Relaxed structures: amorphous Si58H42 at 2.069 g/cm³

A learned potential made each cell by melting and quenching, and DFT then relaxed it at 0 K.

A cell of the glass, at a fixed density (H60Si83), relaxed in r2SCAN+rVV10:
143
Lattice="12.4276 0 0 0 12.4276 0 0 0 12.4276" pbc="T T T"
Si 0.762 3.883 0.035
H 4.826 5.962 0.09
Si 9.748 6.083 0.071
H 2.225 11.941 0.141
H 0.17 0.595 0.235
H 12.353 8.147 0.19
H 6.877 6.201 0.588
Si 7.327 3.093 0.804
Si 9.133 1.695 1.111
H 0.908 6.325 1.1
Si 2.702 1.552 1.37
H 1.084 4.031 1.471
H 9.346 10.256 1.467
Si 6.219 11.825 1.516
Si 10.828 10.314 1.635
H 3.576 11.043 1.589
H 11.128 4.113 1.65
Si 4.484 8.393 1.768
Si 6.534 9.55 1.797
H 11.175 11.741 1.838
Si 3.914 3.508 1.903
H 1.501 9.759 1.864
H 0.954 11.618 2.135
Si 4.102 12.305 2.241
H 11.967 1.951 2.346
Si 10.768 2.824 2.287
Si 9.767 6.393 2.324
Si 1.317 6.698 2.474
Si 2.354 8.757 2.55
Si 8.087 0.229 2.562
H 4.742 7.213 2.643
H 8.818 7.523 2.578
H 6.641 6.153 2.708
Si 6.066 3.113 2.77
H 9.086 5.182 2.867
Si 1.503 0.286 2.988
H 8.821 11.495 3.12
Si 2.841 5.15 3.26
H 0.82 2.908 3.38
Si 11.675 6.933 3.535
H 10.33 0.776 3.574
H 10.278 3.163 3.649
H 6.583 4.224 3.61
Si 11.21 9.2 3.696
H 3.896 1.938 3.78
Si 7.096 8.896 4.005
Si 6.874 1.372 4.149
Si 6.503 6.618 4.109
Si 3.285 11.721 4.285
Si 1.523 3.661 4.445
Si 2.411 9.645 4.644
Si 4.409 5.794 4.857
H 7.502 5.877 4.931
Si 9.235 9.288 4.894
Si 10.642 0.629 5.019
H 7.831 2.125 5.02
Si 0.45 0.097 5.052
Si 3.31 2.383 5.07
H 9.556 5.274 5.081
Si 0.268 10.21 5.202
Si 10.925 5.761 5.396
Si 5.889 9.899 5.738
Si 5.87 12.277 5.665
H 6.263 3.331 5.943
Si 4.849 3.803 5.985
Si 12.275 3.989 6.01
Si 9.511 11.293 5.984
Si 2.542 0.521 6.108
Si 3.818 9.068 6.333
Si 10.659 2.374 6.453
H 10.782 6.65 6.583
H 8.387 6.843 6.567
Si 3.369 6.855 6.645
H 0.28 7.457 6.579
H 12.345 9.773 6.586
H 9.39 3.112 6.657
Si 9.039 8.131 6.928
Si 7.759 12.364 7.004
H 10.406 10.787 7.062
H 8.15 1.354 7.189
Si 4.462 0.459 7.428
H 8.97 5 7.369
Si 1.202 6.847 7.574
Si 7.12 9.154 7.637
H 12.358 0.112 7.804
Si 0.429 4.667 8.123
H 4.434 11.536 8.071
Si 11.173 0.911 8.217
H 8.139 3.133 8.248
Si 4.329 3.933 8.209
H 2.104 11.142 8.157
Si 2.955 9.932 8.306
H 10.038 12.391 8.346
Si 4.518 6.202 8.506
Si 9.308 5.319 8.778
Si 7.327 11.091 8.864
H 11.499 7.415 8.956
Si 6.354 7.459 9.042
Si 10.012 7.513 9.014
H 11.101 9.649 8.981
H 1.915 0.354 9.116
Si 5.275 2.002 9.054
Si 2.199 3.566 9.052
Si 7.57 2.308 9.33
Si 1.551 8.385 9.337
H 5.913 11.366 9.278
H 4.094 10.316 9.397
H 8.365 1.073 9.456
H 6.423 4.473 9.464
Si 11.077 4.141 9.608
H 3.636 6.514 9.665
H 0.074 11.319 9.791
Si 7.364 5.517 9.946
Si 12.216 9.869 9.949
Si 2.122 1.458 10.087
Si 11.177 1.905 10.278
H 9.803 10.444 10.329
H 1.872 11.063 10.43
H 7.801 3 10.627
Si 8.572 11.138 10.824
H 6.91 0.311 11.031
Si 5.871 8.538 10.99
Si 4.646 10.48 10.985
Si 4.185 1.643 11.115
Si 2.39 4.739 11.065
H 12.311 6.508 11.057
Si 2.326 7.088 11.145
Si 9.567 8.072 11.357
H 5.532 4.369 11.513
Si 11.622 5.271 11.528
Si 9.789 0.57 11.614
Si 2.474 10.741 11.736
Si 0.576 1.701 11.763
Si 5.655 12.409 11.761
Si 4.259 3.798 12.029
Si 11.474 9.216 12.087
Si 7.727 9.3 12.131
H 10.885 12.105 12.097
Si 7.664 5.195 12.245
Si 4.367 7.329 12.179
H 1.403 7.504 12.214
H 1.812 9.523 12.238
H 6.449 2.29 12.333

A cell of the glass, at a fixed density (H60Si83), relaxed in r2SCAN+rVV10:
143
Lattice="12.4276 0 0 0 12.4276 0 0 0 12.4276" pbc="T T T"
H 3.511 3.236 0.21
H 0.862 3.744 0.208
H 4.084 11.271 0.226
Si 7.623 2.486 0.441
H 2.192 11.826 0.351
Si 6.864 10.27 0.461
Si 10.277 0.095 0.579
Si 3.275 6.309 0.595
Si 11.83 8.916 0.601
Si 4.128 1.973 0.689
H 6.93 3.787 0.72
Si 11.73 6.633 0.827
H 9.858 1.457 0.975
H 9.304 6.879 1.012
H 7.366 8.954 0.963
H 9.251 4.453 1.218
Si 2.679 0.302 1.409
H 2.333 9.533 1.523
H 1.739 3.317 1.705
H 10.869 5.969 1.84
Si 1.358 6.337 1.801
H 12.09 9.751 1.79
H 0.01 2.102 1.935
Si 5.133 6.113 1.953
H 9.195 10.346 2.32
Si 6.461 11.544 2.334
Si 7.401 1.292 2.441
H 7.421 7.187 2.386
Si 0.727 0.975 2.584
Si 11.257 12.092 2.62
Si 5.313 2.247 2.706
Si 1.325 4.276 2.745
Si 9.046 4.523 2.69
H 5.266 7.409 2.66
H 1.579 7.362 2.855
Si 2.918 9.624 2.89
Si 4.131 11.585 2.857
H 7.867 3.684 3.025
H 3.721 8.408 3.131
H 9.631 7.536 3.18
H 0.007 3.947 3.34
H 10.24 3.915 3.327
Si 8.44 6.681 3.327
H 11.368 10.773 3.253
Si 8.195 10.432 3.43
H 10.429 0.493 3.54
Si 5.167 4.387 3.475
H 10.74 9.089 3.484
H 11.847 6.954 3.674
H 7.9 9.028 3.795
Si 3.007 4.189 4.233
Si 11.734 8.31 4.248
Si 4.363 0.871 4.34
H 5.63 8.765 4.322
Si 1.26 9.579 4.484
Si 8.079 1.3 4.698
Si 0.844 1.256 4.895
H 10.465 5.631 5.013
H 3.276 7.192 5.088
H 10.29 1.613 5.18
Si 8.891 11.566 5.32
Si 2.862 2.216 5.407
H 11.401 3.7 5.389
H 12.39 5.936 5.39
Si 6.277 4.831 5.488
Si 7.599 6.732 5.476
H 2.014 8.902 5.586
Si 0.523 11.488 5.598
Si 6.157 0.391 5.652
Si 2.947 5.885 5.721
Si 6.195 8.652 5.696
Si 11.423 2.285 5.858
Si 8.108 3.377 5.86
Si 9.434 5.332 6.036
H 3.578 11.487 6.051
Si 6.989 10.76 6.399
Si 10.842 10.921 6.366
Si 11.236 8.601 6.469
Si 0.845 5.866 6.578
H 5.035 8.277 6.559
H 1.157 11.245 6.934
Si 4.577 5.049 7.083
H 1.294 1.368 7.186
Si 4.004 2.837 7.33
H 10.123 5.299 7.353
H 8.474 9.124 7.522
Si 3.358 11.378 7.526
Si 5.861 1.544 7.634
Si 0.734 7.936 7.681
Si 9.521 8.166 7.943
Si 7.71 2.862 8.097
H 6.729 7.852 8.075
Si 11.482 2.174 8.196
Si 0.202 4.297 8.184
H 7.24 5.967 8.193
Si 1.916 0.653 8.327
H 8.984 6.853 8.301
Si 2.48 9.394 8.363
Si 6.958 10.859 8.725
Si 10.764 11.17 8.673
Si 5.103 12.156 8.826
H 11.627 5.19 8.864
Si 7.5 4.905 9.195
Si 4.021 5.799 9.21
Si 2.956 2.424 9.334
Si 6.327 8.655 9.257
Si 0.003 0.083 9.427
Si 9.393 1.91 9.351
Si 4.039 8.081 9.537
Si 2.066 4.491 9.603
Si 10.79 9.059 9.625
Si 8.811 12.015 9.614
Si 0.125 7.596 9.902
H 4.451 0.054 10.113
Si 1.461 10.657 10.078
H 6.021 1.767 10.321
H 3.9 2.087 10.415
H 7.164 8.082 10.355
H 12.362 2.869 10.609
Si 9.317 5.238 10.643
H 4.791 10.489 10.564
H 2.624 11.448 10.61
Si 5.681 5.021 10.65
Si 11.536 5.858 11.03
H 5.305 3.691 11.175
Si 0.533 4.08 11.236
Si 9.385 3.042 11.436
Si 1.164 8.907 11.502
Si 12.214 0.263 11.724
Si 5.946 1.365 11.749
H 8.862 8.188 11.684
Si 9.994 9.418 11.712
Si 3.367 8.248 11.78
Si 8.691 11.296 11.845
H 6.169 12.325 11.79
Si 4.727 10.117 11.994
H 10.693 2.951 12.14
H 3.231 5.168 12.069
H 5.736 7.743 12.07
Si 8.516 6.686 12.213
H 0.634 1.358 12.271
H 0.369 11.445 12.293
Si 6.277 6.4 12.417

A cell of the glass, at a fixed density (H60Si83), relaxed in r2SCAN+rVV10:
143
Lattice="12.4276 0 0 0 12.4276 0 0 0 12.4276" pbc="T T T"
Si 10.857 11.388 0.046
H 9.618 3.14 0.134
Si 4.954 4.651 0.143
Si 3.805 9.147 0.182
H 8.157 6.685 0.261
H 9.846 8.502 0.351
Si 5.368 10.832 0.435
Si 7.471 9.821 0.524
Si 12.04 1.027 0.622
Si 1.342 5.826 0.6
Si 1.624 9.89 0.575
H 8.805 0.996 0.783
Si 5.71 2.551 0.865
Si 9.861 1.981 1.023
Si 10.975 7.742 0.953
H 7.603 4.352 1.066
H 9.079 5.101 1.097
Si 7.415 7.59 1.16
Si 10.485 5.484 1.297
H 11.02 10.557 1.255
H 6.029 7.109 1.389
H 8.301 10.451 1.584
Si 3.787 1.501 1.709
H 7.992 12.393 2.06
Si 4.904 4.879 2.449
Si 3.557 8.406 2.398
H 9.984 12.036 2.355
Si 5.014 12.072 2.407
Si 7.083 4.144 2.459
Si 1.322 4.863 2.742
Si 0.458 0.753 2.838
Si 1.462 9.275 2.805
H 1.568 12.192 2.759
Si 3.178 3.391 2.931
Si 11.697 8.592 2.962
H 9.405 9.03 3.041
Si 11.468 4.371 3.066
Si 7.117 0.288 3.206
H 7.968 5.197 3.178
Si 8.39 7.954 3.186
Si 10.117 2.399 3.281
H 11.192 9.954 3.276
Si 10.765 0.122 3.514
Si 4.641 10.101 3.563
Si 4.215 6.653 3.71
Si 7.847 2.45 3.799
H 1.609 10.324 3.85
H 11.357 7.663 4.077
Si 6.697 9.16 4.226
Si 2.111 6.179 4.563
H 5.381 0.812 4.939
Si 0.817 1.849 4.914
Si 9.011 6.537 4.928
Si 7.647 11.171 4.881
Si 10.928 5.186 5.123
Si 2.97 2.807 5.157
Si 9.92 11.251 5.241
Si 5.701 7.354 5.316
H 2.138 11.588 5.28
H 10.512 9.893 5.377
H 0.144 8.88 5.476
Si 6.875 3.357 5.695
H 12.294 11.193 5.662
Si 5.011 1.947 5.826
Si 1.347 8.058 5.751
Si 4.221 10.555 5.818
H 9.435 7.613 5.903
Si 0.942 12.172 5.918
Si 7.147 5.657 5.955
H 6.994 11.71 6.097
H 3.964 11.99 6.092
Si 11.665 3.172 6.182
Si 2.524 4.741 6.352
H 5.528 10.299 6.485
Si 12.007 6.333 6.862
H 7.514 2.934 6.97
H 0.845 7.34 7.098
H 7.576 8.45 7.107
Si 2.918 9.164 7.092
Si 4.672 7.676 7.306
Si 10.086 12.192 7.306
H 7.307 0.851 7.396
H 9.538 4.766 7.382
Si 0.605 4.419 7.572
H 11.058 7.23 7.564
H 12.331 9.44 7.592
Si 10.36 2.014 7.685
H 8.991 2.577 7.66
Si 8.406 5.589 7.922
Si 3.863 5.654 8.002
Si 1.193 0.342 8.123
H 2.572 0.867 8.143
Si 4.94 1.522 8.094
H 9.268 9.274 8.064
H 11.107 11.472 8.111
H 0.336 1.549 8.302
H 4.888 4.603 8.264
H 9.049 6.879 8.259
Si 6.602 8.509 8.251
Si 8.022 12.32 8.283
H 3.709 2.321 8.352
H 0.773 4.119 9.017
Si 6.621 10.662 9.037
Si 4.622 11.779 8.985
H 10.885 4.958 9.142
Si 12.166 9.363 9.075
Si 3.007 10.11 9.246
H 7.16 7.635 9.311
H 2.462 2.631 9.443
Si 9.866 9.469 9.412
H 8.277 0.675 9.522
Si 6.208 2.747 9.652
Si 7.757 4.484 9.843
Si 1.011 11.172 9.759
H 5.301 5.944 9.892
Si 2.785 6.549 9.91
H 9.477 10.802 9.924
Si 10.79 1.716 9.969
Si 0.566 7.373 9.979
H 11.061 0.246 10.084
H 4.991 3.439 10.211
Si 11.217 5.89 10.253
H 9.336 8.457 10.348
Si 4.159 8.426 10.414
H 7.039 10.601 10.454
H 8.949 4.023 10.607
H 9.957 6.593 10.609
H 9.513 1.907 10.698
Si 2.212 2.813 10.89
Si 6.261 5.803 11.02
Si 4.843 12.323 11.198
H 6.588 7.215 11.328
Si 12.395 2.622 11.373
H 11.339 10.535 11.362
Si 6.542 1.398 11.478
H 7.814 0.646 11.602
Si 2.893 4.926 11.592
H 8.263 9.9 11.709
Si 1.215 11.901 11.944
Si 2.997 0.981 12.071
Si 11.909 4.734 12.115
H 9.458 11.743 12.166
Si 0.573 7.924 12.261

A cell of the glass, at a fixed density (H60Si83), relaxed in r2SCAN+rVV10:
143
Lattice="12.4276 0 0 0 12.4276 0 0 0 12.4276" pbc="T T T"
H 8.633 0.949 0.024
Si 5.618 6.268 0.013
H 7.378 9.919 -0.001
Si 8.239 2.39 0.076
H 1.969 3.228 0.117
H 2.357 8.023 0.189
H 6.874 12.319 0.202
H 3.136 5.221 0.476
Si 10.558 8.835 0.496
Si 7.7 7.074 0.707
H 1.733 1.482 0.842
H 9.216 9.379 0.783
Si 4.177 11.725 0.752
Si 10.946 4.703 1.029
Si 1.399 7.362 1.113
Si 4.704 9.509 1.222
Si 11.952 10.488 1.213
Si 11.062 0.179 1.31
H 10.738 7.623 1.342
Si 7.024 9.276 1.31
Si 6.117 0.254 1.48
H 2.975 12.126 1.531
H 3.813 2.693 1.558
H 0.543 8.433 1.66
Si 6.916 2.395 1.933
H 11.498 3.739 2.033
Si 9.022 5.634 2.009
Si 4.789 5.727 2.088
Si 4.891 3.427 2.275
H 8.139 4.458 2.266
H 2.054 9.687 2.489
Si 7.356 11.133 2.612
Si 9.28 12.339 2.701
Si 2.799 6.655 2.816
H 1.015 1.953 2.893
H 5.881 6.164 3.017
H 9.257 8.269 2.97
Si 3.248 8.952 3.002
Si 12.295 1.04 3.187
H 5.842 8.755 3.349
H 9.349 6.141 3.367
H 0.017 6.865 3.386
Si 11.962 10.022 3.459
Si 8.429 1.881 3.571
H 0.646 4.516 3.704
H 9.443 2.943 3.772
H 11.31 1.82 3.981
H 6.924 10.965 4.027
H 2.212 11.59 4.101
H 4.586 12.204 4.212
Si 12.01 7.92 4.347
Si 9.948 10.791 4.321
Si 1.764 5.255 4.365
Si 8.879 8.645 4.357
Si 4.91 2.891 4.507
H 10.731 4.21 4.494
Si 0.764 11.661 4.458
Si 6.577 8.388 4.587
H 7.889 4.276 4.985
Si 5.219 0.697 5.2
Si 3.164 9.223 5.295
H 2.173 0.849 5.375
H 0.286 2.38 5.449
Si 7.517 0.982 5.461
Si 3.083 3.751 5.549
Si 6.483 4.282 5.488
Si 5.77 6.463 5.5
Si 10.202 7.208 5.692
Si 10.62 4.858 5.827
H 5.528 11.087 5.78
Si 1.605 2.054 6.047
Si 1.024 8.603 5.987
H 3.501 10.52 5.95
Si 9.29 12.047 6.14
Si 3.715 7.166 6.232
Si 6.161 9.862 6.337
H 12.021 4.902 6.352
Si 1.536 6.342 6.357
H 7.403 2.074 6.463
H 8.404 6.24 6.514
Si 0.365 10.765 6.622
H 11.909 0.975 6.968
H 11.337 10.8 6.971
Si 7.258 6.968 7.161
H 7.707 8.379 7.151
Si 8.004 10.695 7.403
Si 4.706 0.53 7.491
Si 10.516 1.103 7.458
Si 9.789 3.326 7.458
H 8.314 3.302 7.567
Si 3.838 4.318 7.69
Si 6.192 4.238 7.812
Si 10.705 7.822 7.915
Si 1.46 1.563 8.322
H 6.39 2.851 8.333
Si 6.778 12.383 8.328
Si 1.785 5.162 8.353
Si 5.041 9.5 8.375
Si 3.853 7.576 8.492
Si 1.351 11.617 8.54
Si 3.672 2.249 8.648
H 0.536 7.776 8.767
Si 9.226 9.329 8.796
Si 3.655 11.338 8.821
Si 7.44 5.802 9.071
Si 0.432 3.474 9.227
H 4.658 6.564 9.235
Si 9.783 6.212 9.364
Si 1.767 7.195 9.376
Si 10.614 4.071 9.5
Si 10.302 0.567 9.744
Si 8.045 1.013 9.837
H 7.83 8.765 9.901
H 0.518 9.046 10.055
H 6.638 6.393 10.167
Si 6.407 9.448 10.242
Si 0.182 10.475 10.214
Si 10.313 10.761 10.247
H 7.262 4.075 10.283
H 0.891 3.385 10.642
Si 6.697 11.698 10.604
Si 4.627 2.089 10.743
H 2.795 4.657 10.678
H 9.844 6.786 10.734
Si 6.852 2.718 10.756
H 1.768 7.239 10.848
H 3.616 8.32 10.833
H 2.102 1.313 10.89
Si 4.467 12.203 10.903
H 12.034 6.369 11.104
H 10.68 8.418 11.505
H 5.536 5.075 11.554
H 9.716 10.794 11.615
Si 11.394 1.346 11.728
Si 10.225 3.343 11.733
Si 4.847 8.322 11.665
H 3.92 2.781 11.843
H 8.477 7.421 11.915
Si 1.24 0.875 12.014
Si 2.133 4.586 12.002
H 2.473 10.215 12.218
Si 1.208 10.998 12.192
Si 0.206 5.83 12.352

A cell of the glass, at a fixed density (H60Si82), relaxed in r2SCAN+rVV10:
142
Lattice="12.3788 0 0 0 12.3788 0 0 0 12.3788" pbc="T T T"
H 6.976 0.245 0.142
Si 6.806 8.573 0.123
H 11.49 3.881 0.179
H 3.951 11.2 0.167
Si 5.163 6.966 0.415
H 12.31 11.717 0.496
H 12.191 7.903 0.557
H 7.02 2.696 0.829
H 0.747 5.692 0.844
Si 9.867 0.804 0.895
H 3.331 4.68 0.857
Si 3.964 0.005 1.089
Si 9.541 10.93 1.105
H 8.61 1.529 1.186
H 1.669 10.373 1.151
Si 2.541 9.196 1.344
H 1.512 3.374 1.434
H 11.926 9.153 1.467
H 9.557 3.675 1.587
Si 11.051 3.75 1.591
Si 9.396 6.86 1.605
H 1.648 8.037 1.612
Si 7.339 10.259 1.603
H 5.24 3.993 1.806
Si 6.68 3.63 1.928
H 2.727 12.322 1.905
H 0.456 1.163 2.157
Si 5.893 11.915 2.277
Si 11.447 1.642 2.365
H 4.421 1.796 2.401
Si 11.08 9.874 2.446
Si 7.81 5.508 2.499
Si 4.418 6.748 2.554
Si 11.084 5.726 2.75
Si 1.91 3.567 2.854
H 0.943 11.643 3.043
Si 3.901 8.878 3.231
H 8.735 0.277 3.3
Si 9.613 8.367 3.304
Si 2.546 5.701 3.406
H 0.502 8.267 3.546
Si 3.572 2.157 3.568
H 0.748 3.308 3.732
Si 0.524 6.792 3.675
Si 7.34 0.496 3.8
Si 6.219 6.392 3.871
Si 7.793 9.664 3.871
Si 5.449 10.42 3.928
H 2.963 11.413 3.937
Si 7.044 2.68 3.975
Si 0.091 10.846 3.953
Si 9.322 5.195 4.211
H 10.152 7.748 4.541
Si 10.926 1.727 4.604
Si 2.712 0.303 4.684
H 1.255 0.556 4.855
Si 9.076 3.067 4.951
H 12.038 2.549 5.14
Si 5.079 3.041 5.058
H 11.917 4.564 5.207
Si 7.012 7.995 5.315
Si 3.232 8.375 5.442
Si 9.022 10.956 5.363
Si 11.086 11.98 5.446
Si 3.267 6.074 5.597
Si 1.222 9.582 5.586
Si 5.396 5.194 5.652
Si 12.305 5.912 5.726
H 1.527 2.638 5.79
Si 8.529 6.379 6.1
Si 7.311 12.277 6.114
H 0.154 8.75 6.195
Si 5.409 11.004 6.216
H 10.487 8.394 6.367
H 1.526 10.701 6.517
Si 5.248 8.768 6.714
Si 3.662 0.048 6.75
Si 4.277 2.244 7.017
H 11.608 3.163 6.965
Si 9.76 9.553 6.963
Si 2.079 3.083 7.104
Si 1.702 5.348 7.056
Si 8.601 3.262 7.172
Si 10.569 6.236 7.187
Si 7.038 5.003 7.308
H 0.81 0.368 7.419
Si 11.382 11.118 7.631
Si 10.702 3.971 7.823
Si 8.105 1.173 7.916
H 1.035 9.014 8.106
H 1.305 2.43 8.18
Si 1.897 12.163 8.249
H 1.673 6.139 8.301
Si 8.374 8.942 8.659
H 6.036 11.652 8.664
Si 9.896 0.045 8.789
Si 6.124 8.216 8.82
Si 5.263 2.383 9.043
Si 1.719 9.977 8.993
H 3.657 5.057 9.08
Si 10.075 7.35 9.109
H 3.139 9.476 9.094
H 2.062 0.726 9.396
Si 6.586 6.004 9.38
H 1.315 7.649 9.54
Si 5.228 0.084 9.626
H 1.579 4.004 9.703
H 10.459 1.025 9.757
H 3.877 11.871 9.779
Si 7.403 2.287 9.859
H 4.27 3.099 9.886
H 11.227 7.924 9.858
Si 11.212 3.53 10.019
Si 8.823 10.775 9.995
H 12.019 2.311 10.242
Si 2.659 4.894 10.18
Si 8.708 6.011 10.368
H 1.142 9.889 10.36
H 11.979 4.69 10.517
H 12.218 12.226 10.522
Si 1.899 7.011 10.74
H 5.413 10.74 10.681
Si 9.043 3.728 10.802
Si 5.388 9.257 10.764
H 7.624 11.188 10.779
H 3.224 1.28 10.928
Si 6.304 0.989 11.417
Si 5.721 5.188 11.414
H 11.545 9.624 11.366
Si 10.081 9.728 11.59
H 1.963 11.762 11.591
H 11.329 6.129 11.652
Si 0.638 0.014 11.756
Si 3.533 8.299 11.791
H 10.285 1.16 11.885
Si 4.16 1.744 11.987
Si 3.806 4.032 11.985
H 6.924 4.56 12.022
Si 8.901 7.737 11.952
H 0.814 1.451 12.083
H 8.818 3.439 12.232
Si 0.194 6.664 12.243

A cell of the glass, at a fixed density (H60Si83), relaxed in r2SCAN+rVV10:
143
Lattice="12.4276 0 0 0 12.4276 0 0 0 12.4276" pbc="T T T"
H 5.328 7.404 0.129
H 8.391 11.242 0.065
Si 4.833 2.418 0.2
Si 4.393 8.555 0.197
H 1.612 10.467 0.248
H 6.044 11.172 0.172
Si 9.462 6.462 0.329
H 3.518 11.333 0.282
Si 11.098 9.469 0.436
Si 1.488 1.315 0.591
Si 7.937 0.071 0.708
Si 1.177 3.537 0.682
Si 11.766 0.493 0.814
Si 5.59 4.449 0.994
H 4.031 1.651 1.181
H 7.019 8.569 1.237
Si 0.736 9.968 1.348
H 7.003 4.431 1.467
Si 0.899 6.696 1.553
Si 9.78 1.109 1.686
Si 3.859 11.479 1.726
H 5.119 12.244 1.715
Si 9.219 3.284 1.759
Si 11.596 3.673 1.838
Si 8.133 7.797 1.872
H 4.349 7.021 1.968
Si 2.134 4.912 2.21
Si 11.087 6.024 2.182
Si 4.274 5.611 2.418
Si 9.885 9.223 2.429
Si 4.118 9.279 2.393
Si 2.264 0.438 2.588
Si 1.936 8.526 2.602
Si 0.211 11.761 2.665
Si 7.313 12.315 2.914
H 9.94 0.679 3.114
Si 7.45 2.188 3.354
H 3.113 3.3 3.427
Si 9.336 4.907 3.393
H 6.063 11.722 3.459
Si 7.563 6.334 3.599
Si 8.842 10.785 3.726
Si 11.186 7.79 3.787
Si 3.305 1.946 4.032
Si 12.084 2.905 3.981
Si 1.157 4.62 4.263
Si 5.464 5.726 4.335
H 0.188 5.711 4.521
Si 5.257 9.269 4.457
H 4.184 12.179 4.451
Si 5.548 2.008 4.646
Si 0.891 8.345 4.595
H 10.241 11.303 4.72
Si 11.854 11.504 4.825
Si 7.505 9.51 5.1
Si 10.294 3.78 5.168
H 1.48 7.148 5.229
Si 8.715 2.083 5.329
H 2.227 4.698 5.29
Si 4.146 11.052 5.41
Si 12.395 1.195 5.48
H 2.71 10.691 5.497
H 9.353 0.761 5.596
H 5.871 0.894 5.594
Si 8.108 7.33 5.603
Si 5.308 3.979 5.791
Si 4.852 7.423 5.789
Si 10.362 7.266 5.86
Si 2.154 1.683 6.03
H 3.886 4.195 6.229
H 3.461 7.112 6.209
Si 0.368 9.886 6.217
H 7.792 2.339 6.467
H 2.833 0.493 6.616
H 11.595 1.67 6.645
Si 11.166 5.265 6.733
H 1.881 6.357 6.879
H 9.942 10.04 7.096
H 1.423 10.447 7.103
H 4.402 2.036 7.168
Si 7.325 10.493 7.214
Si 6.591 7.018 7.336
H 3.702 8.854 7.333
Si 10.95 8.959 7.3
H 8.352 11.563 7.309
Si 0.952 5.394 7.506
Si 5.161 11.448 7.481
H 11.702 11.759 7.538
Si 6.348 4.732 7.703
H 10.288 1.73 7.824
Si 1.817 3.248 7.765
H 1.434 0.323 7.906
H 8.067 0.846 8.199
Si 5.043 1.237 8.229
H 6.363 1.859 8.434
H 0.711 2.641 8.541
Si 3.99 9.728 8.508
Si 9.064 1.825 8.647
H 3.026 3.28 8.624
Si 7.783 8.63 8.614
Si 0.171 12.359 8.553
Si 8.242 3.97 8.71
H 5.263 4.47 8.696
H 1.167 8.52 8.716
H 10.083 12.137 8.738
Si 10.093 5.384 8.777
H 0.705 5.957 8.873
H 4.633 6.883 8.913
H 11.941 1.123 9.133
Si 10.041 7.76 9.116
H 4.995 8.967 9.303
H 4.248 1.398 9.459
H 3.198 5.102 9.505
H 9.801 9.99 9.517
Si 2.001 9.337 9.65
H 11.128 2.694 9.913
Si 9.638 11.404 9.936
H 1.952 1.576 10.025
H 8.211 6.327 10.021
H 9.361 1.495 10.075
H 1.698 4.133 10.132
Si 4.024 6.183 10.074
H 8.212 11.701 10.192
Si 0.772 11.142 10.389
H 6.352 0.576 10.54
Si 11.012 4.059 10.497
H 4.891 11.046 10.504
Si 7.383 3.644 10.843
Si 7.365 9.04 10.827
H 3.624 0.13 10.947
Si 2.188 0.474 10.996
Si 0.721 4.58 11.143
Si 2.7 7.776 11.205
Si 5.824 5.343 11.338
Si 7.57 6.813 11.293
Si 10.905 7.71 11.356
H 8.616 9.581 11.449
H 3.923 2.828 11.507
Si 5.559 10.236 11.551
Si 11.223 11.381 11.617
Si 6.731 1.494 11.654
Si 0.64 6.81 11.693
Si 9.291 4.21 12.09
